Relaxed structures from a DFT study of the fcc Cu(111) / 1 atomic plane of bcc Mo(110) / fcc Cu(111) junction

They can include metastable forms and reference structures, such as a clean host or a free molecule. Learned potentials proposed many of the starting structures, and made any amorphous part.

The stack (Cu100Mo8), relaxed in r2SCAN under constraints:
108
Lattice="4.4048 0 0 0 12.6289 0 0 0 35" pbc="T T F"
Cu 1.509 0 6.5
Cu 3.712 1.263 6.5
Cu 1.509 2.526 6.5
Cu 3.712 3.789 6.5
Cu 1.509 5.052 6.5
Cu 3.712 6.314 6.5
Cu 1.509 7.577 6.5
Cu 3.712 8.84 6.5
Cu 1.509 10.103 6.5
Cu 3.712 11.366 6.5
Cu 2.969 0 8.561
Cu 0.767 1.263 8.561
Cu 2.969 2.526 8.561
Cu 0.767 3.789 8.561
Cu 2.969 5.052 8.561
Cu 0.767 6.314 8.561
Cu 2.969 7.577 8.561
Cu 0.767 8.84 8.561
Cu 2.969 10.103 8.561
Cu 0.767 11.366 8.561
Cu 0.03 -0.001 10.618
Cu 2.221 1.267 10.606
Cu 0.014 2.534 10.606
Cu 2.219 3.793 10.616
Cu 0.017 5.045 10.615
Cu 2.217 6.305 10.606
Cu 0.02 7.572 10.607
Cu 2.234 8.84 10.62
Cu 0.042 10.105 10.629
Cu 2.244 11.363 10.628
Cu 1.519 0.005 12.671
Cu 3.674 1.283 12.652
Cu 1.445 2.548 12.663
Cu 3.634 3.798 12.705
Cu 1.432 5.045 12.702
Cu 3.65 6.295 12.66
Cu 1.477 7.563 12.653
Cu 3.726 8.841 12.677
Cu 1.548 10.105 12.713
Cu 3.748 11.368 12.711
Cu 3.061 0.018 14.746
Cu 0.739 1.258 14.674
Cu 0.64 6.341 14.742
Cu 2.954 7.584 14.675
Cu 2.834 2.503 14.751
Cu 0.572 3.767 14.823
Cu 2.777 5.083 14.819
Cu 0.869 8.826 14.755
Cu 3.146 10.084 14.828
Cu 0.939 11.393 14.82
Mo 1.775 0.549 17.003
Mo 4.162 2.021 17.002
Mo 2.096 3.702 17.002
Mo 4.293 5.175 17.002
Mo 1.934 6.862 17.003
Mo 3.955 8.335 17.001
Mo 1.615 10.016 17.002
Mo 3.826 11.488 17.002
Cu 0.571 3.764 19.18
Cu 2.778 5.08 19.186
Cu 0.871 8.821 19.248
Cu 3.147 10.081 19.176
Cu 0.938 11.389 19.185
Cu 3.059 0.013 19.259
Cu 0.737 1.255 19.33
Cu 2.832 2.499 19.252
Cu 0.642 6.336 19.264
Cu 2.956 7.581 19.329
Cu 1.517 0.002 21.333
Cu 1.445 2.545 21.341
Cu 3.633 3.794 21.299
Cu 1.432 5.041 21.303
Cu 3.65 6.292 21.344
Cu 3.726 8.838 21.328
Cu 1.547 10.102 21.291
Cu 3.747 11.365 21.294
Cu 3.673 1.279 21.353
Cu 1.477 7.56 21.351
Cu 2.221 1.264 23.399
Cu 0.013 2.53 23.398
Cu 2.218 3.789 23.388
Cu 0.016 5.042 23.389
Cu 2.216 6.302 23.398
Cu 0.02 7.569 23.397
Cu 2.233 8.837 23.384
Cu 0.041 10.101 23.376
Cu 2.243 11.36 23.376
Cu 0.029 12.625 23.386
Cu 0.766 1.26 25.443
Cu 2.968 2.523 25.443
Cu 0.766 3.786 25.443
Cu 2.968 5.048 25.443
Cu 0.766 6.311 25.443
Cu 2.968 7.574 25.443
Cu 0.766 8.837 25.443
Cu 2.968 10.1 25.443
Cu 0.766 11.363 25.443
Cu 2.968 12.626 25.443
Cu 3.711 1.26 27.504
Cu 1.508 2.523 27.504
Cu 3.711 3.786 27.504
Cu 1.508 5.048 27.504
Cu 3.711 6.311 27.504
Cu 1.508 7.574 27.504
Cu 3.711 8.837 27.504
Cu 1.508 10.1 27.504
Cu 3.711 11.363 27.504
Cu 1.508 12.626 27.504

The stack (Cu100Mo8), relaxed in r2SCAN under constraints:
108
Lattice="4.4048 0 0 0 12.6289 0 0 0 35" pbc="T T F"
Cu 1.509 0 6.5
Cu 3.712 1.263 6.5
Cu 1.509 2.526 6.5
Cu 3.712 3.789 6.5
Cu 1.509 5.052 6.5
Cu 3.712 6.314 6.5
Cu 1.509 7.577 6.5
Cu 3.712 8.84 6.5
Cu 1.509 10.103 6.5
Cu 3.712 11.366 6.5
Cu 2.969 0 8.561
Cu 0.767 1.263 8.561
Cu 2.969 2.526 8.561
Cu 0.767 3.789 8.561
Cu 2.969 5.052 8.561
Cu 0.767 6.314 8.561
Cu 2.969 7.577 8.561
Cu 0.767 8.84 8.561
Cu 2.969 10.103 8.561
Cu 0.767 11.366 8.561
Cu 0.036 -0.001 10.62
Cu 2.248 1.263 10.629
Cu 0.046 2.522 10.629
Cu 2.239 3.785 10.62
Cu 0.024 5.054 10.607
Cu 2.221 6.321 10.606
Cu 0.02 7.58 10.614
Cu 2.223 8.835 10.614
Cu 0.019 10.093 10.607
Cu 2.226 11.36 10.607
Cu 3.759 1.265 12.711
Cu 1.557 2.523 12.712
Cu 3.732 3.79 12.68
Cu 1.488 5.065 12.652
Cu 3.657 6.332 12.661
Cu 1.443 7.586 12.696
Cu 3.644 8.831 12.699
Cu 1.453 10.085 12.664
Cu 3.687 11.35 12.652
Cu 1.527 12.625 12.678
Cu 0.881 3.808 14.744
Cu 2.971 5.044 14.697
Cu 0.659 6.285 14.722
Cu 2.852 10.13 14.73
Cu 0.757 11.372 14.697
Cu 3.074 12.608 14.736
Cu 0.946 1.246 14.831
Cu 3.153 2.537 14.835
Cu 2.796 7.556 14.817
Cu 0.589 8.856 14.821
Mo 3.84 1.058 17.01
Mo 1.633 2.704 17.01
Mo 3.95 4.177 17.009
Mo 1.979 5.897 16.997
Mo 4.303 7.371 16.996
Mo 2.106 9.017 16.996
Mo 4.195 10.489 16.996
Mo 1.758 12.215 17.009
Cu 0.942 1.24 19.189
Cu 3.148 2.54 19.185
Cu 2.792 7.56 19.175
Cu 0.585 8.851 19.171
Cu 0.885 3.815 19.277
Cu 2.98 5.056 19.31
Cu 0.664 6.293 19.271
Cu 2.857 10.122 19.262
Cu 0.766 11.357 19.309
Cu 3.079 12.599 19.283
Cu 0.081 0.015 21.345
Cu 2.295 1.27 21.31
Cu 0.094 2.514 21.308
Cu 2.285 3.768 21.343
Cu 2.212 6.308 21.329
Cu 4.385 7.576 21.296
Cu 2.181 8.835 21.293
Cu 0.005 10.102 21.325
Cu 0.051 5.033 21.355
Cu 2.249 11.377 21.353
Cu 1.517 0.008 23.4
Cu 3.718 1.267 23.392
Cu 1.515 2.521 23.392
Cu 3.72 3.78 23.4
Cu 1.512 5.046 23.4
Cu 3.703 6.315 23.387
Cu 1.49 7.579 23.378
Cu 3.692 8.838 23.377
Cu 1.499 10.101 23.385
Cu 3.713 11.369 23.398
Cu 0.769 1.261 25.445
Cu 2.971 2.524 25.445
Cu 0.769 3.787 25.445
Cu 2.971 5.05 25.445
Cu 0.769 6.313 25.445
Cu 2.971 7.576 25.445
Cu 0.769 8.839 25.445
Cu 2.971 10.101 25.445
Cu 0.769 11.364 25.445
Cu 2.971 12.627 25.445
Cu 2.229 1.261 27.506
Cu 0.026 2.524 27.506
Cu 2.229 3.787 27.506
Cu 0.026 5.05 27.506
Cu 2.229 6.313 27.506
Cu 0.026 7.576 27.506
Cu 2.229 8.839 27.506
Cu 0.026 10.101 27.506
Cu 2.229 11.364 27.506
Cu 0.026 12.627 27.506

The stack (Cu100Mo8), relaxed in r2SCAN under constraints:
108
Lattice="4.4048 0 0 0 12.6289 0 0 0 35" pbc="T T F"
Cu 1.509 0 6.5
Cu 3.712 1.263 6.5
Cu 1.509 2.526 6.5
Cu 3.712 3.789 6.5
Cu 1.509 5.052 6.5
Cu 3.712 6.314 6.5
Cu 1.509 7.577 6.5
Cu 3.712 8.84 6.5
Cu 1.509 10.103 6.5
Cu 3.712 11.366 6.5
Cu 2.969 0 8.561
Cu 0.767 1.263 8.561
Cu 2.969 2.526 8.561
Cu 0.767 3.789 8.561
Cu 2.969 5.052 8.561
Cu 0.767 6.314 8.561
Cu 2.969 7.577 8.561
Cu 0.767 8.84 8.561
Cu 2.969 10.103 8.561
Cu 0.767 11.366 8.561
Cu 2.225 1.265 10.607
Cu 0.01 2.532 10.608
Cu 2.205 3.794 10.617
Cu 0.002 5.051 10.624
Cu 2.205 6.307 10.618
Cu 0.008 7.569 10.609
Cu 2.224 8.837 10.608
Cu 0.036 10.104 10.613
Cu 2.246 11.366 10.618
Cu 0.037 12.625 10.613
Cu 3.696 1.242 12.655
Cu 1.456 2.515 12.664
Cu 3.62 3.791 12.691
Cu 1.407 5.052 12.716
Cu 3.62 6.318 12.695
Cu 1.451 7.591 12.662
Cu 3.697 8.865 12.658
Cu 1.516 10.123 12.685
Cu 3.73 11.368 12.715
Cu 1.519 12.615 12.687
Cu 2.26 1.282 14.716
Cu 4.341 2.525 14.699
Cu 4.338 7.581 14.719
Cu 2.256 8.823 14.697
Cu 0.147 0.039 14.787
Cu 2.038 3.771 14.803
Cu 4.199 5.051 14.843
Cu 2.036 6.344 14.791
Cu 0.145 10.075 14.798
Cu 2.383 11.364 14.84
Mo 3.098 0.254 17.003
Mo 1.105 1.969 17.007
Mo 3.472 3.439 17.009
Mo 1.337 5.099 17.008
Mo 3.479 6.568 17.011
Mo 1.065 8.284 17.006
Mo 3.106 9.754 17.001
Mo 0.835 11.412 17.003
Cu 0.135 0.024 19.224
Cu 2.028 3.756 19.216
Cu 4.198 5.045 19.176
Cu 2.03 6.346 19.231
Cu 0.137 10.078 19.208
Cu 2.379 11.358 19.168
Cu 2.236 1.261 19.298
Cu 4.319 2.503 19.32
Cu 4.323 7.589 19.303
Cu 2.241 8.832 19.314
Cu 0.661 3.8 21.328
Cu 2.855 5.046 21.299
Cu 0.659 6.296 21.327
Cu 0.721 8.827 21.346
Cu 2.964 10.101 21.316
Cu 0.773 11.361 21.291
Cu 2.96 12.625 21.314
Cu 0.721 1.268 21.351
Cu 2.881 2.541 21.356
Cu 2.884 7.553 21.358
Cu 3.646 1.258 23.397
Cu 1.435 2.527 23.405
Cu 3.636 3.789 23.398
Cu 1.436 5.045 23.392
Cu 3.636 6.299 23.398
Cu 1.435 7.564 23.404
Cu 3.647 8.832 23.396
Cu 1.456 10.099 23.384
Cu 3.665 11.36 23.381
Cu 1.456 12.62 23.384
Cu 2.181 1.257 25.448
Cu 4.384 2.52 25.448
Cu 2.181 3.783 25.448
Cu 4.384 5.046 25.448
Cu 2.181 6.309 25.448
Cu 4.384 7.571 25.448
Cu 2.181 8.834 25.448
Cu 4.384 10.097 25.448
Cu 2.181 11.36 25.448
Cu 4.384 12.623 25.448
Cu 0.721 1.257 27.509
Cu 2.923 2.52 27.509
Cu 0.721 3.783 27.509
Cu 2.923 5.046 27.509
Cu 0.721 6.309 27.509
Cu 2.923 7.571 27.509
Cu 0.721 8.834 27.509
Cu 2.923 10.097 27.509
Cu 0.721 11.36 27.509
Cu 2.923 12.623 27.509

The stack (Cu100Mo8), relaxed in r2SCAN under constraints:
108
Lattice="4.4048 0 0 0 12.6289 0 0 0 35" pbc="T T F"
Cu 1.509 0 6.5
Cu 3.712 1.263 6.5
Cu 1.509 2.526 6.5
Cu 3.712 3.789 6.5
Cu 1.509 5.052 6.5
Cu 3.712 6.314 6.5
Cu 1.509 7.577 6.5
Cu 3.712 8.84 6.5
Cu 1.509 10.103 6.5
Cu 3.712 11.366 6.5
Cu 2.969 0 8.561
Cu 0.767 1.263 8.561
Cu 2.969 2.526 8.561
Cu 0.767 3.789 8.561
Cu 2.969 5.052 8.561
Cu 0.767 6.314 8.561
Cu 2.969 7.577 8.561
Cu 0.767 8.84 8.561
Cu 2.969 10.103 8.561
Cu 0.767 11.366 8.561
Cu 0.017 -0.001 10.614
Cu 2.22 1.253 10.616
Cu 0.015 2.509 10.605
Cu 2.218 3.777 10.603
Cu 0.028 5.045 10.616
Cu 2.241 6.309 10.628
Cu 0.042 7.568 10.626
Cu 2.236 8.831 10.62
Cu 0.021 10.1 10.607
Cu 2.217 11.367 10.605
Cu 3.667 3.759 12.643
Cu 1.436 0 12.696
Cu 3.635 1.246 12.707
Cu 1.44 2.496 12.664
Cu 1.507 5.034 12.672
Cu 3.746 6.305 12.704
Cu 1.549 7.565 12.713
Cu 3.73 8.83 12.676
Cu 1.485 10.106 12.651
Cu 3.651 11.375 12.657
Cu 2.818 2.54 14.744
Cu 0.71 3.773 14.689
Cu 3.04 5.019 14.715
Cu 0.879 8.848 14.749
Cu 2.975 10.079 14.69
Cu 0.654 11.324 14.714
Cu 0.568 1.264 14.829
Cu 0.925 6.281 14.822
Cu 3.143 7.575 14.83
Cu 2.783 12.59 14.819
Mo 2.085 1.398 17.01
Mo 4.163 2.878 17.016
Mo 1.722 4.594 16.979
Mo 3.814 6.072 16.991
Mo 1.62 7.713 17.011
Mo 3.947 9.193 17.019
Mo 1.979 10.903 16.982
Mo 4.295 12.384 16.99
Cu 0.584 1.166 19.186
Cu 3.091 4.899 19.238
Cu 0.943 6.178 19.166
Cu 3.119 7.472 19.185
Cu 0.605 11.207 19.244
Cu 2.766 12.491 19.165
Cu 2.865 2.423 19.295
Cu 0.785 3.67 19.307
Cu 0.823 8.728 19.297
Cu 2.897 9.975 19.309
Cu 3.638 1.12 21.308
Cu 1.45 2.376 21.345
Cu 3.691 3.646 21.345
Cu 1.531 4.922 21.319
Cu 3.751 6.187 21.283
Cu 1.539 7.446 21.301
Cu 3.701 8.719 21.333
Cu 3.639 11.254 21.331
Cu 1.43 12.504 21.288
Cu 1.459 9.994 21.359
Cu 2.217 1.118 23.386
Cu 0.013 2.38 23.395
Cu 2.224 3.647 23.391
Cu 0.033 4.917 23.377
Cu 2.244 6.179 23.373
Cu 0.036 7.438 23.372
Cu 2.226 8.703 23.386
Cu 0.013 9.971 23.399
Cu 2.215 11.238 23.394
Cu 0.017 12.493 23.382
Cu 0.765 1.12 25.439
Cu 2.967 2.383 25.439
Cu 0.765 3.646 25.439
Cu 2.967 4.909 25.439
Cu 0.765 6.172 25.439
Cu 2.967 7.435 25.439
Cu 0.765 8.698 25.439
Cu 2.967 9.96 25.439
Cu 0.765 11.223 25.439
Cu 2.967 12.486 25.439
Cu 3.709 1.12 27.5
Cu 1.507 2.383 27.5
Cu 3.709 3.646 27.5
Cu 1.507 4.909 27.5
Cu 3.709 6.172 27.5
Cu 1.507 7.435 27.5
Cu 3.709 8.698 27.5
Cu 1.507 9.96 27.5
Cu 3.709 11.223 27.5
Cu 1.507 12.486 27.5

The stack (Cu98Mo8), relaxed in r2SCAN under constraints:
106
Lattice="4.4048 0 0 0 12.6289 0 0 0 35" pbc="T T F"
Cu 1.509 0 6.5
Cu 3.712 1.263 6.5
Cu 1.509 2.526 6.5
Cu 3.712 3.789 6.5
Cu 1.509 5.052 6.5
Cu 3.712 6.314 6.5
Cu 1.509 7.577 6.5
Cu 3.712 8.84 6.5
Cu 1.509 10.103 6.5
Cu 3.712 11.366 6.5
Cu 2.969 0 8.561
Cu 0.767 1.263 8.561
Cu 2.969 2.526 8.561
Cu 0.767 3.789 8.561
Cu 2.969 5.052 8.561
Cu 0.767 6.314 8.561
Cu 2.969 7.577 8.561
Cu 0.767 8.84 8.561
Cu 2.969 10.103 8.561
Cu 0.767 11.366 8.561
Cu 2.218 1.256 10.603
Cu 0.045 2.526 10.616
Cu 2.259 3.785 10.628
Cu 0.056 5.047 10.619
Cu 2.244 6.314 10.603
Cu 0.018 7.589 10.605
Cu 2.215 8.853 10.614
Cu 0.003 10.105 10.632
Cu 2.203 11.358 10.62
Cu 0.005 12.615 10.598
Cu 3.687 1.264 12.623
Cu 1.488 7.568 12.628
Cu 1.421 0.012 12.659
Cu 1.552 2.517 12.705
Cu 3.788 3.779 12.73
Cu 1.585 5.066 12.706
Cu 3.754 6.317 12.66
Cu 3.629 8.822 12.707
Cu 1.4 10.09 12.726
Cu 3.6 11.382 12.702
Cu 2.775 0.292 14.701
Cu 0.128 2.215 14.727
Cu 0.139 5.167 14.739
Cu 2.421 6.628 14.711
Cu 0.656 8.54 14.73
Cu 2.883 10.083 14.75
Cu 0.649 11.466 14.732
Cu 2.305 3.772 14.753
Mo 2.42 2.031 16.71
Mo 2.744 8.353 16.721
Mo 0.256 0.519 16.764
Mo 0.498 6.842 16.773
Mo 0.267 3.663 16.858
Mo 2.601 5.217 16.902
Mo 0.478 9.98 16.869
Mo 2.555 11.526 16.905
Cu 1.659 0.778 18.991
Cu 3.889 2.047 18.957
Cu 1.661 3.317 19.015
Cu 3.504 7.087 19.003
Cu 1.28 8.366 18.965
Cu 3.496 9.641 19.033
Cu 1.381 5.832 19.108
Cu 3.768 12.156 19.103
Cu 3.739 4.577 19.151
Cu 1.407 10.903 19.159
Cu 0.07 0.79 21.114
Cu 2.282 2.047 21.097
Cu 0.063 3.303 21.124
Cu 2.157 7.116 21.125
Cu 4.352 8.362 21.098
Cu 2.154 9.605 21.149
Cu 2.229 12.151 21.145
Cu 2.21 4.587 21.151
Cu 4.375 5.865 21.172
Cu 4.374 10.866 21.171
Cu 2.965 0.785 23.189
Cu 0.768 2.045 23.19
Cu 2.961 3.308 23.188
Cu 0.744 4.573 23.203
Cu 2.935 5.841 23.213
Cu 0.736 7.106 23.204
Cu 2.941 8.357 23.198
Cu 0.732 9.614 23.209
Cu 2.935 10.88 23.213
Cu 0.748 12.147 23.199
Cu 1.487 0.782 25.255
Cu 3.69 2.045 25.255
Cu 1.487 3.308 25.255
Cu 3.69 4.571 25.255
Cu 1.487 5.834 25.255
Cu 3.69 7.097 25.255
Cu 1.487 8.36 25.255
Cu 3.69 9.623 25.255
Cu 1.487 10.886 25.255
Cu 3.69 12.148 25.255
Cu 0.027 0.782 27.316
Cu 2.23 2.045 27.316
Cu 0.027 3.308 27.316
Cu 2.23 4.571 27.316
Cu 0.027 5.834 27.316
Cu 2.23 7.097 27.316
Cu 0.027 8.36 27.316
Cu 2.23 9.623 27.316
Cu 0.027 10.886 27.316
Cu 2.23 12.148 27.316

The stack (Cu99Mo8), relaxed in r2SCAN under constraints:
107
Lattice="4.4048 0 0 0 12.6289 0 0 0 35" pbc="T T F"
Cu 1.509 0 6.5
Cu 3.712 1.263 6.5
Cu 1.509 2.526 6.5
Cu 3.712 3.789 6.5
Cu 1.509 5.052 6.5
Cu 3.712 6.314 6.5
Cu 1.509 7.577 6.5
Cu 3.712 8.84 6.5
Cu 1.509 10.103 6.5
Cu 3.712 11.366 6.5
Cu 2.969 0 8.561
Cu 0.767 1.263 8.561
Cu 2.969 2.526 8.561
Cu 0.767 3.789 8.561
Cu 2.969 5.052 8.561
Cu 0.767 6.314 8.561
Cu 2.969 7.577 8.561
Cu 0.767 8.84 8.561
Cu 2.969 10.103 8.561
Cu 0.767 11.366 8.561
Cu 2.217 1.256 10.596
Cu 0.031 2.531 10.617
Cu 2.248 3.791 10.62
Cu 0.049 5.061 10.643
Cu 2.258 6.321 10.636
Cu 0.029 7.579 10.626
Cu 2.218 8.845 10.603
Cu 0.013 10.105 10.599
Cu 2.209 11.352 10.599
Cu 0.005 12.617 10.59
Cu 3.678 1.234 12.627
Cu 3.632 8.857 12.649
Cu 1.433 12.584 12.624
Cu 1.538 2.52 12.662
Cu 3.779 3.801 12.708
Cu 1.594 5.06 12.698
Cu 1.513 7.608 12.674
Cu 1.403 10.081 12.697
Cu 3.612 11.336 12.667
Cu 3.767 6.371 12.78
Cu 0.784 1.226 14.629
Cu 3.152 2.474 14.73
Cu 1.255 6.354 14.745
Cu 0.431 8.639 14.734
Cu 2.84 12.601 14.686
Cu 1.086 3.773 14.813
Cu 3.378 5.082 14.823
Cu 2.706 10.005 14.778
Cu 0.555 11.329 14.768
Mo 2.15 8.257 16.762
Mo 4.083 0.489 16.933
Mo 1.76 1.985 16.913
Mo 4.179 6.813 16.866
Mo 4.351 9.933 16.926
Mo 3.909 3.628 16.972
Mo 1.819 5.12 17.009
Mo 2.083 11.438 16.975
Cu 0.654 8.448 19.036
Cu 3.214 2.136 19.128
Cu 1.001 3.419 19.127
Cu 2.881 7.184 19.136
Cu 2.838 9.73 19.063
Cu 0.95 0.877 19.199
Cu 3.111 4.692 19.239
Cu 0.761 5.95 19.229
Cu 0.708 11.024 19.196
Cu 3.035 12.262 19.252
Cu 1.62 2.156 21.233
Cu 3.816 3.414 21.239
Cu 1.517 7.227 21.242
Cu 3.714 8.472 21.181
Cu 1.509 9.715 21.205
Cu 3.799 0.886 21.26
Cu 1.57 4.694 21.255
Cu 3.734 5.971 21.281
Cu 3.719 10.965 21.261
Cu 1.55 12.237 21.278
Cu 2.304 0.887 23.309
Cu 0.111 2.153 23.305
Cu 2.309 3.418 23.301
Cu 0.096 4.682 23.309
Cu 2.288 5.949 23.32
Cu 0.088 7.216 23.309
Cu 2.296 8.469 23.293
Cu 0.09 9.719 23.299
Cu 2.288 10.978 23.315
Cu 0.09 12.245 23.317
Cu 0.837 0.891 25.36
Cu 3.039 2.154 25.36
Cu 0.837 3.417 25.36
Cu 3.039 4.68 25.36
Cu 0.837 5.943 25.36
Cu 3.039 7.206 25.36
Cu 0.837 8.469 25.36
Cu 3.039 9.731 25.36
Cu 0.837 10.994 25.36
Cu 3.039 12.257 25.36
Cu 3.781 0.891 27.421
Cu 1.579 2.154 27.421
Cu 3.781 3.417 27.421
Cu 1.579 4.68 27.421
Cu 3.781 5.943 27.421
Cu 1.579 7.206 27.421
Cu 3.781 8.469 27.421
Cu 1.579 9.731 27.421
Cu 3.781 10.994 27.421
Cu 1.579 12.257 27.421

One of the parted halves (Cu50Mo8), relaxed in r2SCAN with the first 20 atoms held:
58
Lattice="4.4048 0 0 0 12.6289 0 0 0 35" pbc="T T F"
Cu 1.509 0 6.5
Cu 3.712 1.263 6.5
Cu 1.509 2.526 6.5
Cu 3.712 3.789 6.5
Cu 1.509 5.052 6.5
Cu 3.712 6.314 6.5
Cu 1.509 7.577 6.5
Cu 3.712 8.84 6.5
Cu 1.509 10.103 6.5
Cu 3.712 11.366 6.5
Cu 2.969 0 8.561
Cu 0.767 1.263 8.561
Cu 2.969 2.526 8.561
Cu 0.767 3.789 8.561
Cu 2.969 5.052 8.561
Cu 0.767 6.314 8.561
Cu 2.969 7.577 8.561
Cu 0.767 8.84 8.561
Cu 2.969 10.103 8.561
Cu 0.767 11.366 8.561
Cu 0.028 0.002 10.615
Cu 2.237 1.261 10.628
Cu 0.035 2.526 10.628
Cu 2.232 3.783 10.617
Cu 0.017 5.051 10.609
Cu 2.217 6.32 10.604
Cu 0.019 7.58 10.613
Cu 2.223 8.837 10.615
Cu 0.015 10.094 10.607
Cu 2.217 11.363 10.608
Cu 1.481 5.063 12.644
Cu 3.677 11.355 12.643
Cu 3.735 1.273 12.7
Cu 1.535 2.52 12.705
Cu 3.708 3.793 12.686
Cu 3.651 6.332 12.659
Cu 1.45 7.594 12.691
Cu 3.651 8.83 12.699
Cu 1.447 10.09 12.665
Cu 1.498 12.626 12.682
Cu 0.845 3.811 14.719
Cu 2.966 5.05 14.719
Cu 0.68 6.295 14.686
Cu 2.869 10.13 14.707
Cu 0.741 11.371 14.719
Cu 3.033 12.614 14.7
Cu 0.877 1.256 14.842
Cu 3.084 2.533 14.849
Cu 2.84 7.565 14.834
Cu 0.633 8.851 14.841
Mo 3.704 1.026 17.008
Mo 1.49 2.718 17.015
Mo 3.996 4.107 16.984
Mo 1.887 5.945 16.964
Mo 0.01 7.337 16.996
Mo 2.22 9.036 17.003
Mo 4.117 10.424 16.976
Mo 1.816 12.263 16.972

One of the parted halves (Cu50), relaxed in r2SCAN with the first 20 atoms held:
50
Lattice="4.4048 0 0 0 12.6289 0 0 0 35" pbc="T T F"
Cu 0.769 1.261 25.445
Cu 2.971 2.524 25.445
Cu 0.769 3.787 25.445
Cu 2.971 5.05 25.445
Cu 0.769 6.313 25.445
Cu 2.971 7.576 25.445
Cu 0.769 8.839 25.445
Cu 2.971 10.101 25.445
Cu 0.769 11.364 25.445
Cu 2.971 12.627 25.445
Cu 2.229 1.261 27.506
Cu 0.026 2.524 27.506
Cu 2.229 3.787 27.506
Cu 0.026 5.05 27.506
Cu 2.229 6.313 27.506
Cu 0.026 7.576 27.506
Cu 2.229 8.839 27.506
Cu 0.026 10.101 27.506
Cu 2.229 11.364 27.506
Cu 0.026 12.627 27.506
Cu 0.79 1.251 19.304
Cu 2.993 2.513 19.304
Cu 0.791 3.776 19.305
Cu 2.994 5.04 19.303
Cu 0.791 6.302 19.303
Cu 2.993 7.565 19.303
Cu 0.79 8.829 19.302
Cu 2.992 10.091 19.303
Cu 0.79 11.354 19.304
Cu 2.993 12.617 19.303
Cu 2.252 1.254 21.339
Cu 0.05 2.516 21.34
Cu 2.252 3.78 21.339
Cu 0.05 5.043 21.339
Cu 2.253 6.306 21.339
Cu 0.05 7.568 21.339
Cu 2.252 8.831 21.338
Cu 0.049 10.094 21.338
Cu 2.252 11.357 21.339
Cu 0.05 12.619 21.339
Cu 3.713 1.257 23.393
Cu 1.511 2.521 23.393
Cu 3.712 3.783 23.393
Cu 1.511 5.046 23.393
Cu 3.713 6.309 23.392
Cu 1.51 7.572 23.392
Cu 3.712 8.834 23.392
Cu 1.51 10.098 23.392
Cu 3.713 11.36 23.393
Cu 1.51 12.623 23.393
